Relaxed structures: I4/mcm Ta2Si(101) on Pmc21 AlGaN2(110) [wurtzite (10-10)]

4 cells of Ta2Si(101) on 3 of AlGaN2(110), with [1-1-1] along [001]; the film is strained by +1.2% and −3.3% in the plane and +0.8% along its normal. The learned potential PET-MAD placed the film on the substrate, for up to three pairs of terminations. DFT then relaxed up to 6 Å on each side of the interface, with the rest of the substrate held and the rest of the film rigid, and the same atoms of each slab alone.

The interface (42 Al, 42 Ga, 84 N, 24 Si and 48 Ta atoms), relaxed in r2SCAN+rVV10:
240
Lattice="5.0877 0 0 0 18.8329 0 0 0 43.2" pbc="T T F"
N 0.664 0.733 6.904
N 0.598 3.94 6.902
N 0.664 7.01 6.904
N 0.598 10.217 6.902
N 0.664 13.288 6.904
N 0.598 16.495 6.902
Al 2.41 0.768 7.127
Ga 2.391 3.917 7.127
Al 2.41 7.046 7.127
Ga 2.391 10.195 7.127
Al 2.41 13.323 7.127
Ga 2.391 16.472 7.127
Ga 0.029 2.321 7.679
Al 0.021 5.492 7.686
N 3.219 5.51 7.718
Ga 0.029 8.599 7.679
Al 0.021 11.77 7.686
N 3.219 11.788 7.718
Ga 0.029 14.876 7.679
Al 0.021 18.048 7.686
N 3.219 18.065 7.718
N 3.162 2.312 7.779
N 3.162 8.59 7.779
N 3.162 14.867 7.779
N 0.655 2.307 9.599
Al 2.534 2.336 9.619
N 0.578 5.511 9.558
Ga 2.524 5.49 9.619
N 0.655 8.585 9.599
Al 2.534 8.614 9.619
N 0.578 11.789 9.558
Ga 2.524 11.767 9.619
N 0.655 14.862 9.599
Al 2.534 14.892 9.619
Ga 2.524 18.045 9.619
N 0.578 18.067 9.558
Al 0.013 0.778 10.47
N 3.203 0.804 10.46
Ga 0.016 3.901 10.473
N 3.137 3.882 10.496
Al 0.013 7.056 10.47
N 3.203 7.082 10.46
Ga 0.016 10.179 10.473
N 3.137 10.16 10.496
Al 0.013 13.334 10.47
N 3.203 13.359 10.46
N 3.137 16.437 10.496
Ga 0.016 16.456 10.473
N 0.58 0.807 12.275
Ga 2.542 0.782 12.29
N 0.655 3.876 12.315
Al 2.544 3.909 12.297
N 0.58 7.085 12.275
Ga 2.542 7.059 12.29
N 0.655 10.154 12.315
Al 2.544 10.186 12.297
Ga 2.542 13.337 12.29
N 0.58 13.362 12.275
N 0.655 16.431 12.315
Al 2.544 16.464 12.297
Al 0 2.348 13.199
N 3.199 2.38 13.18
N 3.124 5.449 13.22
Ga 5.086 5.475 13.206
Al 0 8.626 13.199
N 3.199 8.658 13.18
N 3.124 11.727 13.22
Ga 5.086 11.752 13.206
Al 0 14.903 13.199
N 3.199 14.936 13.18
N 3.124 18.005 13.22
Ga 5.086 18.03 13.206
N 0.58 2.379 14.995
Ga 2.542 2.354 15.01
N 0.655 5.448 15.035
Al 2.544 5.481 15.017
Ga 2.542 8.632 15.01
N 0.58 8.657 14.995
N 0.655 11.726 15.035
Al 2.544 11.758 15.017
N 0.58 14.934 14.995
Ga 2.542 14.909 15.01
N 0.655 18.003 15.035
Al 2.544 18.036 15.017
N 3.124 0.744 15.94
Ga 5.086 0.769 15.926
Al 0 3.92 15.919
N 3.199 3.952 15.9
N 3.124 7.022 15.94
Ga 5.086 7.047 15.926
Al 0 10.198 15.919
N 3.199 10.23 15.9
N 3.124 13.299 15.94
Ga 5.086 13.324 15.926
Al 0 16.475 15.919
N 3.199 16.508 15.9
Al 2.544 0.775 17.736
Ga 2.542 3.926 17.729
N 0.58 3.951 17.715
Al 2.544 7.053 17.736
N 0.58 10.229 17.715
Ga 2.542 10.204 17.729
Al 2.544 13.33 17.736
N 0.58 16.506 17.715
Ga 2.542 16.481 17.729
N 0.655 0.743 17.755
N 0.655 7.02 17.755
N 0.655 13.298 17.755
Ga 5.086 2.341 18.645
Al 0 5.492 18.638
N 3.199 5.524 18.62
Ga 5.086 8.619 18.645
Al 0 11.77 18.638
N 3.199 11.802 18.62
Ga 5.086 14.896 18.645
Al 0 18.047 18.638
N 3.199 18.08 18.62
N 3.124 2.316 18.66
N 3.124 8.594 18.66
N 3.124 14.871 18.66
Al 2.51 2.337 20.427
N 0.603 5.518 20.398
Ga 2.549 5.517 20.433
N 0.618 11.829 20.447
N 0.55 18.075 20.441
N 0.627 2.321 20.451
N 0.702 8.585 20.454
Al 2.595 8.612 20.473
Ga 2.583 11.785 20.473
N 0.642 14.886 20.508
Al 2.54 14.918 20.477
Ga 2.512 18.067 20.465
Al 5.026 0.801 21.317
N 3.113 3.885 21.288
Ga 5.056 3.934 21.313
Al 0.06 7.04 21.331
Ga 0.077 10.193 21.321
N 3.139 0.838 21.36
N 3.259 7.077 21.362
N 3.216 10.162 21.368
Al 0.021 13.35 21.424
N 3.217 13.395 21.369
N 3.084 16.467 21.419
Ga 5.045 16.486 21.403
Al 2.478 3.888 23.029
N 0.488 0.88 23.087
N 0.619 3.918 23.105
N 0.731 7.013 23.079
N 0.841 10.134 23.109
Ga 2.426 0.898 23.216
Ga 2.672 6.978 23.236
Al 2.718 10.161 23.191
Ga 2.589 13.389 23.222
Al 2.469 16.541 23.229
N 0.627 13.39 23.276
N 0.569 16.512 23.269
Al 4.976 2.416 23.946
Al 0.254 8.581 23.91
N 3.266 11.74 24.024
N 3.125 2.498 24.092
N 3.122 5.293 24.068
N 3.464 8.617 24.056
N 3.146 15.027 24.131
N 2.937 18.13 24.128
Ga 4.933 18.188 24.126
Ga 0.097 5.485 24.225
Ga 0.154 11.6 24.162
Al 5.042 14.973 24.157
Ta 2.988 4.152 25.807
Si 3.026 12.208 25.818
Ta 3.859 8.509 26.131
Ta 1.832 17.925 26.076
Si 0.504 3.088 26.269
Si 1.317 7.809 26.295
Ta 0.515 13.133 26.256
Ta 3.007 14.877 26.269
Si 4.305 17.127 26.419
Ta 4.244 0.893 26.691
Ta 1.341 10.326 26.743
Ta 0.225 5.619 26.919
Ta 4.056 10.918 27.943
Ta 0.556 15.541 27.852
Ta 1.719 1.417 27.969
Ta 2.817 6.261 27.955
Si 1.658 3.98 28.268
Si 4.066 13.468 28.28
Si 0.362 18.086 28.306
Si 2.699 8.761 28.373
Ta 4.198 3.345 28.549
Ta 1.577 12.746 28.645
Ta 2.893 17.466 28.634
Ta 0.2 8.069 28.678
Ta 4.167 0.91 29.909
Ta 0.33 5.593 29.953
Ta 1.529 10.35 29.983
Ta 2.844 15.035 29.966
Si 2.89 4.936 30.237
Si 0.319 14.375 30.232
Si 1.624 0.232 30.266
Si 4.084 9.686 30.265
Ta 1.56 2.773 30.574
Ta 2.807 7.482 30.636
Ta 4.097 12.207 30.634
Ta 0.297 16.895 30.615
Ta 4.175 3.346 31.87
Ta 0.359 8.054 31.87
Ta 1.631 12.762 31.87
Ta 2.903 17.47 31.87
Si 2.825 1.176 32.249
Si 4.097 5.884 32.249
Si 0.281 10.592 32.249
Si 1.553 15.301 32.249
Ta 0.29 0.488 32.569
Ta 1.562 5.196 32.569
Ta 2.834 9.905 32.569
Ta 4.106 14.613 32.569
Ta 1.55 2.775 33.868
Ta 2.822 7.484 33.868
Ta 4.094 12.192 33.868
Ta 0.278 16.9 33.868
Si 4.132 2.11 34.163
Si 0.316 6.818 34.163
Si 1.588 11.526 34.163
Si 2.86 16.234 34.163
Ta 4.032 4.635 34.551
Ta 0.216 9.344 34.551
Ta 1.488 14.052 34.551
Ta 2.76 18.76 34.551
Ta 0.299 0.457 35.682
Ta 1.571 5.165 35.682
Ta 2.843 9.873 35.682
Ta 4.115 14.581 35.682
Ta 2.664 2.356 36.258
Si 0.174 3.023 36.349
Ta 3.936 7.064 36.258
Si 1.446 7.731 36.349
Ta 0.12 11.772 36.258
Si 2.718 12.439 36.349
Ta 1.392 16.48 36.258
Si 3.99 17.148 36.349

The strained slab of I4/mcm Ta2Si(101) alone (24 Si and 48 Ta atoms), relaxed in r2SCAN+rVV10:
72
Lattice="5.0877 0 0 0 18.8329 0 0 0 24" pbc="T T F"
Si 0.431 3.108 6.86
Si 1.703 7.817 6.86
Si 2.975 12.525 6.86
Si 4.247 17.233 6.86
Ta 3.022 3.767 6.977
Ta 4.293 8.475 6.977
Ta 0.478 13.183 6.977
Ta 1.749 17.891 6.977
Ta 4.163 0.954 7.522
Ta 0.347 5.662 7.522
Ta 1.619 10.37 7.522
Ta 2.891 15.078 7.522
Ta 1.709 1.534 8.643
Ta 2.981 6.243 8.643
Ta 4.252 10.951 8.643
Ta 0.437 15.659 8.643
Si 1.622 4.064 9.076
Si 2.894 8.772 9.076
Si 4.166 13.48 9.076
Si 0.35 18.189 9.076
Ta 4.205 3.372 9.341
Ta 0.389 8.081 9.342
Ta 1.661 12.789 9.341
Ta 2.933 17.497 9.342
Ta 4.191 0.955 10.72
Ta 0.375 5.663 10.72
Ta 1.647 10.372 10.72
Ta 2.919 15.08 10.72
Si 1.669 0.274 10.983
Si 2.941 4.982 10.983
Si 4.213 9.691 10.983
Si 0.397 14.399 10.983
Ta 1.621 2.805 11.362
Ta 2.893 7.514 11.362
Ta 4.165 12.222 11.362
Ta 0.349 16.93 11.362
Ta 4.237 3.375 12.615
Ta 0.422 8.083 12.615
Ta 1.694 12.791 12.615
Ta 2.966 17.5 12.615
Si 2.887 1.205 12.994
Si 4.159 5.913 12.994
Si 0.344 10.622 12.994
Si 1.615 15.33 12.994
Ta 0.352 0.517 13.314
Ta 1.624 5.226 13.314
Ta 2.896 9.934 13.314
Ta 4.168 14.642 13.314
Ta 1.613 2.804 14.613
Ta 2.885 7.513 14.613
Ta 4.157 12.221 14.613
Ta 0.341 16.929 14.613
Si 4.194 2.139 14.908
Si 0.379 6.847 14.908
Si 1.65 11.555 14.908
Si 2.922 16.263 14.908
Ta 4.095 4.665 15.296
Ta 0.279 9.373 15.296
Ta 1.551 14.081 15.296
Ta 2.823 18.789 15.296
Ta 0.362 0.486 16.427
Ta 1.634 5.194 16.427
Ta 2.906 9.902 16.427
Ta 4.178 14.611 16.427
Ta 2.726 2.385 17.003
Ta 3.998 7.093 17.003
Ta 0.182 11.801 17.003
Ta 1.454 16.51 17.003
Si 0.236 3.052 17.094
Si 1.508 7.76 17.094
Si 2.78 12.469 17.094
Si 4.052 17.177 17.094
